Relaxed surfaces of Cu3Ta7O19 (P21/m)

Miller indices refer to the conventional cell with roughly a = 6.2 Å, b = 20.2 Å, c = 6.2 Å, beta = 118.5°. A slab's termination, or an adsorbate's site, needn't be the most stable one. Unless it was free, the lattice is the bulk crystal's, which may come from another functional.

A (010) slab (6 Cu, 38 O and 14 Ta atoms), relaxed in r2SCAN+U with the first 36 atoms held:
58
Lattice="6.1903 0 0 -2.9656 5.4522 0 0 0 35.1066" pbc="T T F"
O 3.072 0.909 11.723
O -0.806 2.137 11.709
O 2.458 4.977 11.697
Ta 0.736 0.901 11.761
Ta 3.593 2.898 11.768
Ta 0.56 4.449 11.771
O 1.578 2.724 11.896
O 0.879 0.744 13.655
O 3.614 3.128 13.655
O 0.305 4.31 13.655
O 1.578 2.724 15.413
Ta 0.736 0.901 15.549
Ta 3.593 2.898 15.542
Ta 0.56 4.449 15.539
O 3.072 0.909 15.587
O -0.806 2.137 15.6
O 2.458 4.977 15.612
O -1.427 4.517 15.899
O 0.923 1.217 17.579
O 3.227 2.878 17.555
O 0.675 4.056 17.552
Cu 0 0 18.706
Cu 3.095 0 18.706
Cu -1.483 2.726 18.706
Ta 1.612 2.726 18.706
O 2.301 4.235 19.833
O 2.55 1.396 19.859
O -0.002 2.574 19.857
O 4.651 0.936 21.513
O 0.766 0.475 21.799
O 4.03 3.315 21.811
O 0.152 4.543 21.825
Ta 2.664 1.003 21.873
Ta -0.368 2.555 21.87
Ta 2.488 4.551 21.863
O 1.647 2.729 21.999
O 2.309 1.748 7.311
Cu 3.613 0.45 7.352
O 1.913 4.555 7.627
Cu 5.961 0.278 8.586
Ta 1.87 2.921 8.67
Cu -0.768 5.209 9.174
O 0.959 1.258 9.658
O 3.345 2.973 9.755
O 0.513 3.934 9.816
O -1.442 4.527 11.476
O -0.341 2.346 23.703
O 2.855 1.21 23.797
O 2.327 4.711 23.794
Ta 2.671 1.001 25.58
O 3.979 3.372 25.638
O 0.176 4.566 25.631
Ta 2.485 4.555 25.589
O 0.756 0.512 25.882
Ta -0.372 2.584 26.02
O 1.726 2.743 26.073
O 4.563 0.906 26.176
O -0.432 2.777 27.73
